Relaxed point defects in Mo2C (P-31m)

Each is one defect in a periodic cell, named by the atoms that it adds and removes. Nearby atoms may have rearranged, and its site needn't be the most stable one. Unless it was free, the lattice is the bulk crystal's, which may come from another functional.

Ag in place of one Mo atom (AgC24Mo47), relaxed in r2SCAN:
72
Lattice="0 0 -9.5116 -5.2141 -9.031 0 -5.2141 9.031 0" pbc="T T T"
C -5.229 0 -9.448
Ag -8.579 0 -8.511
Mo -0.926 -1.542 -8.389
Mo -0.926 1.542 -8.389
Mo -6.101 -4.529 -8.321
Mo -8.668 -3.046 -8.29
Mo -3.462 -3.026 -8.318
Mo -6.093 -1.556 -8.309
Mo -3.479 0 -8.315
Mo -6.093 1.556 -8.309
Mo -8.668 3.046 -8.29
Mo -3.462 3.026 -8.318
Mo -6.101 4.529 -8.321
C -5.221 -6.061 -7.143
C -5.2 -3.022 -7.126
C -7.801 -1.567 -7.087
C -2.606 -1.497 -7.123
C -2.606 1.497 -7.123
C -7.801 1.567 -7.087
C -5.2 3.022 -7.126
C -5.221 6.061 -7.143
Mo -4.317 -4.527 -5.958
Mo -6.936 0 -5.965
Mo -4.317 4.527 -5.958
Mo -6.906 -3.035 -5.905
Mo -1.735 -2.996 -5.938
Mo -9.486 -1.571 -5.877
Mo -4.339 -1.508 -5.92
Mo -1.74 0 -5.92
Mo -4.339 1.508 -5.92
Mo -9.486 1.571 -5.877
Mo -6.906 3.035 -5.905
Mo -1.735 2.996 -5.938
C -10.401 0 -4.804
C -5.234 0 -4.763
C -2.609 -4.5 -4.744
C -2.609 4.5 -4.744
Mo -6.078 -7.533 -3.574
Mo -6.076 -4.525 -3.568
Mo -8.688 -3.009 -3.585
Mo -3.495 -3.008 -3.583
Mo -6.08 -1.509 -3.566
Mo -3.485 0 -3.584
Mo -6.08 1.509 -3.566
Mo -8.688 3.009 -3.585
Mo -3.495 3.008 -3.583
Mo -6.076 4.525 -3.568
Mo -6.078 7.533 -3.574
Mo -8.719 0 -3.547
C -5.218 -6.022 -2.367
C -5.228 -3.014 -2.37
C -7.834 -1.506 -2.364
C -2.629 -1.517 -2.402
C -7.834 1.506 -2.364
C -2.629 1.517 -2.402
C -5.228 3.014 -2.37
C -5.218 6.022 -2.367
Mo -6.832 0 -1.29
Mo -4.4 -7.553 -1.204
Mo -4.363 -4.512 -1.182
Mo -6.963 -2.983 -1.163
Mo -1.742 -2.994 -1.177
Mo -4.365 -1.496 -1.177
Mo -1.794 0 -1.23
Mo -4.365 1.496 -1.177
Mo -6.963 2.983 -1.163
Mo -1.742 2.994 -1.177
Mo -4.363 4.512 -1.182
Mo -4.4 7.553 -1.204
C -2.606 -4.51 -0.027
C -0.085 0 -0.018
C -2.606 4.51 -0.027
